Relaxed structures from a DFT study of the aqueous equilibrium [Bi(H2O2)(OH)(H2O)4]²⁺ ⇌ [Bi(HO2)(OH)(H2O)3]⁺ + H2O + H⁺; ligand, in any protonation state: peroxide

They can include metastable forms and fragments. Learned potentials proposed many of the starting structures.

A dissolved species (1 Bi, 11 H and 7 O atoms, charge +2, singlet), relaxed in B3LYP-D4 in a continuum of water:
19
pbc="F F F"
Bi 0.274 0.07 -0.533
O -1.024 -1.045 2
O -1.084 0.126 1.169
O -1.279 1.955 -0.984
O 1.269 2.17 0.477
O -1.646 -0.853 -1.854
O 2.001 -0.504 1.174
O 0.061 -2.351 -0.113
H 1.642 2.751 -0.208
H -2.079 1.694 -1.471
H -1.712 -0.494 -2.755
H 2.503 -1.314 0.978
H -0.326 -2.35 0.792
H -0.343 -0.817 2.66
H -1.562 -1.816 -1.959
H 2.66 0.207 1.253
H 0.594 2.708 0.924
H -0.868 2.661 -1.512
H 0.92 -2.8 -0.036

A dissolved species (1 Bi, 11 H and 7 O atoms, charge +2, singlet), relaxed in B3LYP-D4 in a continuum of water:
19
pbc="F F F"
Bi 0.293 0.092 -0.512
O -1.144 -1.145 1.888
O -1.146 0.072 1.123
O -1.238 1.996 -0.967
O 1.187 2.126 0.686
O -1.55 -0.79 -1.974
O 1.958 -0.564 1.23
O 0.079 -2.343 -0.198
H 1.82 2.622 0.139
H -2.049 1.743 -1.44
H -1.618 -0.329 -2.828
H 2.554 -1.283 0.961
H -0.37 -2.365 0.679
H -0.507 -0.957 2.603
H -1.407 -1.727 -2.193
H 2.532 0.181 1.476
H 0.485 2.763 0.904
H -0.819 2.683 -1.513
H 0.94 -2.775 -0.065

A dissolved species (1 Bi, 11 H and 7 O atoms, charge +2, singlet), relaxed in B3LYP-D4 in a continuum of water:
19
pbc="F F F"
Bi 0.136 -0.588 0.514
O -2.721 0.567 -0.957
O -2.386 -0.675 -0.315
O -0.099 -1.848 -1.645
O 2.476 -0.777 -0.294
O -1.399 0.591 2.099
O -0.113 1.036 -0.833
O 1.556 0.857 1.885
H -1.81 0.97 -1.062
H -2.391 -1.318 -1.052
H 0.562 -2.557 -1.735
H 0.04 -1.269 -2.415
H 2.634 -0.207 -1.067
H 2.681 -1.679 -0.596
H -2.043 1.155 1.638
H -0.959 1.17 2.745
H 0.132 1.881 -0.418
H 2.465 0.916 1.542
H 1.24 1.774 1.965

A dissolved species (1 Bi, 11 H and 7 O atoms, charge +2, singlet), relaxed in B3LYP-D4 in a continuum of water:
19
pbc="F F F"
Bi -0.49 0.041 -0.336
O 1.219 -0.615 0.845
O 1.674 0.353 1.805
O -0.733 1.552 1.591
O 0.998 -0.425 -2.323
O 0.934 2.043 -0.798
O -0.329 -2.421 -0.639
O -1.96 -1.013 1.406
H 0.153 1.448 2.009
H 0.565 -0.21 -3.168
H 1.301 2.036 -1.698
H -2.615 -1.632 1.042
H -0.921 -2.745 -1.341
H -2.469 -0.349 1.9
H 2.356 0.85 1.315
H -0.572 -2.921 0.159
H 0.463 2.89 -0.714
H 1.223 -1.369 -2.385
H -0.798 2.487 1.332

A dissolved species (1 Bi, 9 H and 6 O atoms, charge +2, singlet), relaxed in B3LYP-D4 in a continuum of water:
16
pbc="F F F"
Bi -0.555 0.085 -0.766
O 1.228 0.005 0.481
O 0.959 -0.13 1.886
O -1.645 0.225 1.365
O -0.57 -2.306 -0.278
O 1.298 -0.063 -2.35
O -0.075 2.469 -0.66
H -0.042 -2.531 0.509
H 1.117 -0.697 -3.067
H -0.851 3.042 -0.793
H -2.086 1.08 1.518
H -1.456 -2.676 -0.117
H 2.144 -0.344 -1.957
H 1.105 -1.081 2.046
H 0.315 2.74 0.191
H -0.885 0.182 1.993

A dissolved species (1 Bi, 15 H and 9 O atoms, charge +2, singlet), relaxed in B3LYP-D4 in a continuum of water:
25
pbc="F F F"
Bi 0.065 0.003 -0.017
O 0.402 3.059 -0.665
O 0.958 2.064 0.228
O -0.685 0.231 2.413
O -1.49 -1.64 -1.498
O -2.123 1.252 0.098
O 1.911 -0.855 -1.523
O -0.355 1.054 -2.251
O 2.198 -0.258 1.33
O 0.207 -2.524 0.989
H -0.375 3.391 -0.178
H -0.205 -0.367 3.011
H -0.529 1.124 2.763
H -1.778 -2.405 -0.975
H -2.312 -1.203 -1.774
H -2.577 1.29 -0.761
H -2.753 0.831 0.706
H 2.411 -1.572 -1.099
H 1.556 -1.239 -2.342
H 0.295 0.776 -2.918
H -0.12 1.984 -2.014
H 2.865 0.398 1.064
H 2.039 -0.088 2.274
H 0.963 -2.583 1.594
H -0.566 -2.724 1.542

A dissolved species (1 Bi, 13 H and 8 O atoms, charge +2, singlet), relaxed in B3LYP-D4 in a continuum of water:
22
pbc="F F F"
Bi -0.059 -0.138 0.086
O -0.871 2.644 1.129
O -0.071 2.066 0.078
O 2.439 0.016 0.373
O 0.522 0.088 2.554
O 0.956 0.568 -2.049
O -2.23 0.307 1.268
O -1.906 -0.1 -1.605
O 0.708 -2.182 -1.672
H -2.087 1.252 1.503
H 1.021 -0.27 -2.546
H 1.42 -2.754 -1.343
H 2.809 -0.737 0.864
H 1.305 -0.427 2.811
H -2.748 -0.413 -1.233
H -0.239 2.741 1.865
H -2.316 -0.168 2.111
H -1.733 -0.663 -2.378
H 0.379 1.149 -2.574
H -0.014 -2.787 -1.903
H -0.19 -0.215 3.142
H 2.905 0.023 -0.48

A dissolved species (1 Bi, 15 H and 9 O atoms, charge +2, singlet), relaxed in B3LYP-D4 in a continuum of water:
25
pbc="F F F"
Bi 0.107 -0.02 0.028
O 2.807 0.662 -1.382
O 2.148 -0.471 -0.771
O -1.548 1.59 1.518
O -0.405 -1.929 -1.601
O -0.47 0.871 -2.236
O 0.988 2.279 -0.245
O 0.623 -2.201 1.198
O -2.679 -0.6 0.145
O 1.293 0.419 2.234
H 2.593 0.558 -2.327
H -1.392 1.528 2.473
H -2.319 1.016 1.346
H 0.35 -2.534 -1.694
H -1.138 -2.481 -1.281
H -1.066 0.263 -2.705
H -0.925 1.73 -2.218
H 1.24 2.67 0.608
H 1.835 2.069 -0.706
H -0.003 -2.906 0.96
H 0.573 -2.122 2.165
H -3.121 -0.585 -0.719
H -2.887 -1.472 0.516
H 2.258 0.341 2.14
H 1.139 1.323 2.554

A dissolved species (1 Bi, 13 H and 8 O atoms, charge +2, singlet), relaxed in B3LYP-D4 in a continuum of water:
22
pbc="F F F"
Bi 0.041 0.052 0.285
O -1.431 1.161 -2.214
O -1.39 1.359 -0.786
O -1.094 -1.787 -0.951
O 1.977 -1.856 0.103
O -2.018 -0.784 1.591
O 0.999 0.095 -1.961
O 1.818 1.835 0.195
O -0.639 1.868 1.923
H -2.11 0.47 -2.326
H -1.741 -2.225 -0.371
H -0.48 -2.486 -1.237
H 1.953 -2.439 0.878
H 2.862 -1.456 0.124
H -1.766 -1.261 2.4
H -2.563 -0.039 1.897
H 0.232 0.442 -2.477
H 1.18 -0.796 -2.305
H 2.497 1.631 -0.47
H 2.297 1.946 1.034
H -0.108 2.676 1.823
H -0.517 1.593 2.848

A dissolved species with 12 outer waters (1 Bi, 39 H and 21 O atoms, charge +2, singlet), relaxed in B3LYP-D4 in a continuum of water:
61
pbc="F F F"
Bi 0.05 0.367 0.394
O 3.006 0.645 -0.548
O 2.133 -0.311 0.081
O -2.575 2.585 1.69
O -0.545 -1.653 -0.749
O -0.128 0.842 -2.072
O 0.938 2.679 -0.339
O 0.305 -1.402 2.092
O -2.683 0.488 -0.203
O 1.062 1.549 2.515
H 2.887 0.435 -1.517
H -2.627 1.933 2.426
H -2.647 2.03 0.887
H 0.133 -2.043 -1.363
H -0.892 -2.36 -0.156
H -0.971 0.469 -2.46
H -0.177 1.809 -2.15
H 0.686 3.288 0.394
H 1.904 2.557 -0.3
H -0.362 -2.117 1.938
H 0.126 -1.04 2.995
H -2.724 0.138 -1.117
H -3.093 -0.19 0.383
H 2.042 1.632 2.369
H 0.698 2.464 2.443
O -1.235 -2.643 -3.839
H -1.73 -3.456 -3.661
H -0.375 -2.763 -3.383
O 3.709 1.704 1.932
H 3.662 1.452 0.987
H 4.082 2.598 1.94
O -2.367 -0.331 -2.912
H -2.862 0.063 -3.646
H -2.025 -1.201 -3.246
O 2.915 -2.881 -0.296
H 2.658 -1.943 -0.1
H 2.565 -3.396 0.447
O -1.643 -3.084 1.276
H -2.445 -2.546 1.496
H -1.837 -4.004 1.508
O -0.203 3.851 1.835
H -1.119 3.46 1.79
H -0.284 4.726 2.24
O -2.725 0.572 3.619
H -1.828 0.378 3.99
H -3.297 0.74 4.383
O 1.276 -2.616 -2.501
H 1.878 -2.931 -1.785
H 1.689 -1.769 -2.797
O -0.158 0.039 4.344
H 0.22 -0.063 5.231
H 0.394 0.707 3.864
O -3.561 -1.241 1.757
H -4.498 -1.45 1.887
H -3.307 -0.642 2.505
O 2.264 -0.098 -3.003
H 2.617 0.266 -3.849
H 1.38 0.308 -2.858
O 3.34 0.847 -5.351
H 3.559 1.792 -5.323
H 2.745 0.759 -6.113

A dissolved species with 12 outer waters (1 Bi, 35 H and 19 O atoms, charge +2, singlet), relaxed in B3LYP-D4 in a continuum of water:
55
pbc="F F F"
Bi -0.639 -1.449 0.734
O -3.468 0.042 -0.528
O -3.249 -1.252 0.067
O -0.867 -2.379 -1.716
O 1.649 -1.851 -0.144
O -1.992 -0.627 2.621
O -0.895 0.39 -0.328
O 0.81 -0.219 2.188
H -2.52 0.382 -0.574
H -3.436 -1.888 -0.693
H -0.123 -3.008 -1.877
H -0.688 -1.605 -2.303
H 1.899 -1.168 -0.839
H 1.642 -2.704 -0.645
H -2.745 -0.038 2.371
H -1.511 -0.121 3.327
H -0.557 1.156 0.206
H 1.777 -0.435 2.102
H 0.702 0.751 1.989
O -0.992 1.012 4.561
H -0.024 1.064 4.538
H -1.301 1.814 4.081
O -0.271 0.038 -2.869
H -0.775 0.554 -3.515
H -0.555 0.345 -1.965
O -3.485 -3.003 -1.871
H -3.896 -2.686 -2.69
H -2.511 -2.909 -2.008
O 3.209 -2.433 -3.415
H 2.989 -1.56 -3.011
H 3.037 -2.326 -4.362
O 2.34 -0.183 -2.079
H 2.745 0.652 -1.733
H 1.477 0.056 -2.487
O 3.352 -1.053 1.844
H 2.977 -1.485 1.044
H 3.962 -0.379 1.506
O 3.526 2 -0.979
H 4.156 2.447 -1.563
H 2.957 2.719 -0.619
O -2.02 2.956 2.874
H -2.359 3.837 3.095
H -2.78 2.449 2.502
O 0.147 2.233 1.362
H 0.729 2.933 0.989
H -0.571 2.663 1.88
O 1.885 3.981 0.123
H 1.456 4.544 -0.542
H 2.369 4.598 0.696
O -3.913 1.215 1.908
H -3.942 0.926 0.966
H -4.821 1.15 2.241
O 1.424 -3.863 -1.96
H 2.086 -3.47 -2.587
H 1.606 -4.813 -1.911

A dissolved species (1 Bi, 10 H and 7 O atoms, charge +1, singlet), relaxed in B3LYP-D4 in a continuum of water:
18
pbc="F F F"
Bi 0.112 0.286 -0.614
O -0.088 0.255 1.559
O 1.097 0.756 2.23
O -1.133 2.433 -0.543
O 2.117 -1.195 -0.342
O 1.645 1.773 -0.148
O -2.462 -0.201 -0.066
O -0.755 -2.393 -0.184
H -0.579 -3.014 -0.909
H 2.608 -0.972 0.468
H -2.359 -1.172 -0.09
H -0.658 3.156 -0.987
H 2.512 1.493 -0.483
H 1.516 1.324 1.524
H -0.374 -2.813 0.604
H -3.031 0.016 -0.821
H 1.837 -2.119 -0.227
H -2.005 2.388 -0.971

A dissolved species (1 Bi, 8 H and 6 O atoms, charge +1, singlet), relaxed in B3LYP-D4 in a continuum of water:
15
pbc="F F F"
Bi 0.149 0.367 0.193
O -2.434 1.641 0.838
O -2.047 0.494 0.032
O -0.015 -1.604 -0.566
O -0.376 -0.629 2.443
O 2.491 -0.084 -0.975
O 0.017 1.25 -2.109
H -0.787 0.963 -2.575
H -0.915 -1.94 -0.414
H 2.703 -1.032 -0.992
H 0.223 -0.322 3.145
H -2.706 1.229 1.678
H -0.289 -1.598 2.437
H 3.223 0.327 -0.486
H 0.763 0.937 -2.65

A dissolved species (1 Bi, 6 H and 5 O atoms, charge +1, singlet), relaxed in B3LYP-D4 in a continuum of water:
12
pbc="F F F"
Bi -0.287 -0.228 -0.693
O -0.808 -1.288 1.991
O -0.143 -0.114 1.46
O -2.271 1.205 -0.33
O 0.93 1.499 -0.687
O 1.738 -1.619 -0.414
H -2.103 1.902 0.328
H 2.416 -1.18 0.129
H 0.98 1.871 -1.584
H -0.063 -1.884 2.188
H 2.176 -1.834 -1.255
H -2.564 1.67 -1.133

A dissolved species (1 Bi, 4 H and 4 O atoms, charge +1, singlet), relaxed in B3LYP-D4 in a continuum of water:
9
pbc="F F F"
Bi 0.879 0.489 0.833
O -0.743 2.302 -0.822
O -0.998 1.352 0.24
O -0.303 -0.762 2.031
O 0.639 -0.902 -1.065
H 1.392 -1.506 -1.204
H 0.254 -1.294 2.626
H -0.964 1.789 -1.621
H -0.155 -1.467 -1.017

A dissolved species (1 Bi, 10 H and 7 O atoms, charge +1, singlet), relaxed in B3LYP-D4 in a continuum of water:
18
pbc="F F F"
Bi 0.421 0.391 -0.167
O -1.627 -1.625 -1.144
O -0.799 -1.409 0.027
O -1.852 1.456 -0.56
O 0.152 -0.045 -2.306
O -0.864 0.985 2.211
O 1.311 -0.952 1.932
O 2.336 -1.074 -0.776
H -1.818 2.166 -1.224
H -2.411 0.765 -0.959
H -0.309 0.687 -2.746
H -1.084 -1.199 -1.866
H -1.75 1.27 1.935
H -0.471 1.773 2.62
H 0.761 -0.626 2.665
H 2.218 -0.691 2.161
H 3.083 -1.031 -0.156
H 2.702 -0.841 -1.647

A dissolved species (1 Bi, 8 H and 6 O atoms, charge +1, singlet), relaxed in B3LYP-D4 in a continuum of water:
15
pbc="F F F"
Bi -0.363 -0.228 -0.821
O 1.142 1.954 0.514
O 2.239 1.365 1.23
O 1.885 -0.98 -0.137
O -1.023 -0.481 1.177
O -2.779 0.084 -1.479
O -0.804 -2.3 -1.021
H -0.8 0.308 1.699
H -3.071 1.009 -1.401
H 1.843 -1.779 0.415
H -0.725 -2.567 -1.952
H 2.982 1.96 1.011
H 2.247 -0.266 0.441
H 0.608 2.344 1.232
H -3.381 -0.423 -0.907

A dissolved species (1 Bi, 10 H and 7 O atoms, charge +1, singlet), relaxed in B3LYP-D4 in a continuum of water:
18
pbc="F F F"
Bi -0.029 -0.528 -0.168
O 1.172 0.82 1.141
O 0.477 1.085 2.387
O 1.779 -1.608 -0.511
O -0.22 -1.548 2.135
O 0.671 1.214 -1.755
O -0.267 -1.499 -2.672
O -1.606 1.737 0.733
H 0.046 -2.417 -2.714
H -2.545 1.63 0.95
H 2.412 -1.428 0.204
H -0.078 -0.728 2.662
H 1.41 1.747 -1.412
H -0.323 1.57 2.076
H -1.568 2.506 0.14
H -1.197 -1.541 -2.948
H -1.122 -1.842 2.343
H 0.988 0.829 -2.591

A dissolved species (1 Bi, 12 H and 8 O atoms, charge +1, singlet), relaxed in B3LYP-D4 in a continuum of water:
21
pbc="F F F"
Bi -0.299 -0.112 -0.069
O -0.638 0.88 2.863
O -1.401 0.177 1.842
O 1.266 0.903 1.041
O -1.347 2.096 -0.54
O 1.029 1.15 -2.125
O 0.483 -2.131 1.204
O -2.908 -0.827 -0.411
O 2.041 -1.317 -1.354
H 0.216 1.08 2.391
H 1.533 1.717 0.582
H -1.705 2.485 0.277
H -0.702 2.741 -0.877
H 1.611 0.37 -2.218
H 0.506 1.178 -2.942
H 0.531 -1.962 2.161
H 1.386 -2.376 0.936
H -2.975 -1.782 -0.568
H -3.395 -0.678 0.415
H 2.84 -1.417 -0.813
H 1.927 -2.174 -1.795

A dissolved species (1 Bi, 10 H and 7 O atoms, charge +1, singlet), relaxed in B3LYP-D4 in a continuum of water:
18
pbc="F F F"
Bi 0.278 -0.11 -0.147
O -1.303 2.502 0.232
O -1.435 1.26 -0.496
O 0.875 1.137 1.469
O -1.256 -1.213 1.444
O 1.504 1.617 -1.574
O 1.857 -1.695 1.381
O -1.891 -1.522 -1.288
H -0.89 3.095 -0.421
H 0.298 1.923 1.424
H -1.843 -1.734 0.864
H -0.791 -1.858 2.005
H 2.467 1.583 -1.443
H 1.372 1.465 -2.525
H 2.456 -2.237 0.843
H 2.444 -1.153 1.934
H -1.62 -2.142 -1.984
H -2.522 -0.923 -1.718

A dissolved species with 12 outer waters (1 Bi, 32 H and 18 O atoms, charge +1, singlet), relaxed in B3LYP-D4 in a continuum of water:
51
pbc="F F F"
Bi -0.298 0.477 0.517
O -3.026 1.538 0.918
O -2.517 0.269 0.42
O -0.178 -1.534 -0.214
O -0.438 -0.655 2.741
O 2.339 0.479 0.121
O -0.221 1.226 -1.759
H -1.044 1.242 -2.313
H -0.773 -1.7 -0.996
H 2.556 -0.42 -0.214
H 0.287 -0.343 3.344
H -2.995 1.397 1.899
H -0.36 -1.639 2.622
H 2.784 0.584 1.004
H 0.451 0.718 -2.291
O 1.696 -0.085 -3.186
H 2.35 0.629 -2.998
H 1.957 -0.827 -2.592
O -2.251 1.14 -3.562
H -1.732 0.504 -4.111
H -2.382 1.929 -4.109
O 3.445 0.93 2.536
H 4.151 0.322 2.803
H 2.735 0.818 3.215
O -3.82 -0.393 -1.841
H -3.446 0.232 -2.496
H -3.392 -0.121 -0.988
O -0.378 -3.193 1.871
H 0.446 -3.694 1.965
H -0.295 -2.702 1.009
O -0.461 2.617 4.433
H -1.261 2.124 4.132
H -0.328 3.312 3.771
O 2.248 -1.916 -1.201
H 2.585 -2.822 -1.152
H 1.325 -1.922 -0.817
O -2.512 0.969 3.533
H -1.899 0.22 3.347
H -3.181 0.627 4.146
O 1.359 0.616 4.285
H 0.761 1.405 4.394
H 1.562 0.309 5.182
O -1.731 -2.146 -2.363
H -1.325 -1.747 -3.163
H -2.544 -1.608 -2.209
O -0.582 -0.775 -4.555
H 0.307 -0.51 -4.225
H -0.45 -1.124 -5.448
O 3.25 1.905 -2.073
H 3.008 1.485 -1.213
H 4.217 1.852 -2.117

A dissolved species with 12 outer waters (1 Bi, 30 H and 17 O atoms, charge +1, singlet), relaxed in B3LYP-D4 in a continuum of water:
48
pbc="F F F"
Bi -0.497 0.425 -0.419
O -1.406 -0.743 2.201
O -0.65 0.405 1.759
O -2.327 1.99 -0.2
O 0.728 2.167 -0.274
O 1.517 -0.955 -0.175
H -2.089 2.848 -0.633
H 2.089 -0.703 0.605
H 1.466 2.1 -0.938
H -0.67 -1.371 2.473
H 2.03 -0.882 -1.022
H -3.124 1.586 -0.641
O -4.334 0.466 -1.088
H -4.302 0.225 -2.026
H -3.998 -0.328 -0.605
O 2.764 1.931 -2.089
H 2.644 1.01 -2.424
H 2.645 2.502 -2.862
O -0.246 2.263 3.677
H -0.153 1.81 4.529
H -0.487 1.551 3.032
O -0.963 4.179 -1.01
H -0.235 3.543 -0.787
H -0.853 4.372 -1.953
O 2.321 -0.701 -2.71
H 1.41 -0.939 -3.034
H 2.943 -1.27 -3.186
O 2.682 -0.339 2.124
H 2.523 0.646 2.191
H 3.626 -0.476 2.288
O -0.219 -1.309 -3.413
H -0.759 -0.52 -3.569
H -0.698 -1.819 -2.709
O 2.091 2.282 2.108
H 1.371 2.378 2.77
H 1.61 2.283 1.242
O -1.456 -2.807 -1.492
H -2.123 -2.4 -0.895
H -0.76 -3.144 -0.885
O 0.693 -2.244 2.835
H 0.716 -2.838 2.054
H 1.418 -1.601 2.675
O 0.61 -3.474 0.29
H 1.228 -4.176 0.035
H 1.05 -2.624 0.043
O -3.262 -1.652 0.326
H -3.891 -2.277 0.717
H -2.672 -1.369 1.063

A dissolved species with 12 outer waters (1 Bi, 34 H and 19 O atoms, charge +1, singlet), relaxed in B3LYP-D4 in a continuum of water:
54
pbc="F F F"
Bi 0.693 0.079 0.325
O 2.051 1.612 1.301
O 1.34 2.733 1.889
O 2.47 -1.146 0.185
O 0.576 -0.889 2.585
O 1.648 0.968 -1.75
O -0.507 -1.651 -1.374
O -0.69 2.605 0.16
H 0.231 -2.276 -1.572
H -1.538 2.174 0.45
H 2.654 -1.546 1.05
H 0.511 -0.121 3.21
H 2.477 1.475 -1.522
H 0.599 2.898 1.247
H -0.724 2.649 -0.821
H -0.68 -1.168 -2.223
H -0.286 -1.378 2.683
H 1.869 0.288 -2.445
O 1.897 -2.869 -1.798
H 2.274 -3.777 -1.735
H 2.223 -2.347 -1.017
O -2.421 0.639 3.608
H -2.295 -0.323 3.461
H -1.519 0.974 3.803
O -1.876 -1.986 2.749
H -2.09 -2.877 3.065
H -2.238 -1.911 1.822
O -0.532 2.327 -2.609
H -0.382 3.085 -3.194
H 0.363 1.965 -2.399
O 0.242 1.414 3.985
H 0.647 2.006 3.299
H 0.672 1.63 4.825
O -0.791 -0.293 -3.741
H -0.83 0.646 -3.461
H 0.159 -0.453 -3.922
O -2.751 -1.457 0.271
H -1.988 -1.591 -0.332
H -2.81 -0.482 0.411
O 2.892 -5.452 -1.726
H 2.537 -5.981 -0.994
H 3.855 -5.503 -1.617
O 1.958 -0.91 -3.635
H 2.035 -1.733 -3.084
H 2.72 -0.904 -4.234
O 3.599 2.441 -0.692
H 3.118 2.201 0.15
H 4.477 2.04 -0.611
O -2.862 1.229 0.973
H -3.727 1.685 0.85
H -2.754 1.087 1.949
O -5.259 2.527 0.486
H -5.223 3.467 0.722
H -6.01 2.179 0.993

A dissolved species with 12 outer waters (1 Bi, 36 H and 20 O atoms, charge +1, singlet), relaxed in B3LYP-D4 in a continuum of water:
57
pbc="F F F"
Bi 0.178 0.066 -0.593
O 1.527 -0.198 2.141
O 0.158 -0.068 1.679
O -1.791 1.075 -0.6
O -0.048 0.015 -3.287
O 0.665 2.468 -0.434
O 1.809 -2.173 0.148
O -1.378 -1.906 -0.606
O 2.838 0.729 -1.091
H 1.674 0.665 2.605
H -2.527 0.483 -0.336
H -0.635 -0.773 -3.423
H -0.629 0.805 -3.418
H 1.501 2.644 0.072
H -0.058 2.951 0.031
H 2.518 -2.163 -0.539
H 2.158 -1.678 0.911
H -1.028 -2.687 -0.099
H -2.242 -1.648 -0.189
H 3.342 -0.106 -1.17
H 3.162 1.198 -0.299
O -1.654 3.283 0.79
H -1.879 2.463 0.254
H -2.251 3.985 0.492
O 2.421 -0.905 -4.111
H 2.231 -1.537 -4.821
H 1.546 -0.519 -3.872
O -3.595 -0.811 0.442
H -3.528 -0.638 1.42
H -4.512 -1.063 0.261
O -0.98 -2.139 2.968
H -0.536 -1.401 2.476
H -0.89 -2.898 2.362
O -1.866 2.059 -3.108
H -1.922 1.763 -2.158
H -1.504 2.957 -3.073
O -1.133 1.819 3.093
H -0.684 1.106 2.567
H -1.426 2.455 2.404
O -1.542 -2.261 -3.33
H -1.589 -2.232 -2.345
H -2.458 -2.175 -3.632
O -3.13 -0.387 3.071
H -2.604 0.436 3.143
H -2.453 -1.103 3.119
O -0.183 -3.864 0.799
H 0.68 -3.435 0.576
H -0.144 -4.764 0.443
O 1.607 2.271 3.361
H 0.622 2.31 3.414
H 1.934 2.335 4.271
O 2.946 2.698 0.993
H 2.565 2.647 1.9
H 3.433 3.535 0.954
O 3.615 -1.828 -1.854
H 3.214 -1.59 -2.731
H 4.456 -2.27 -2.042
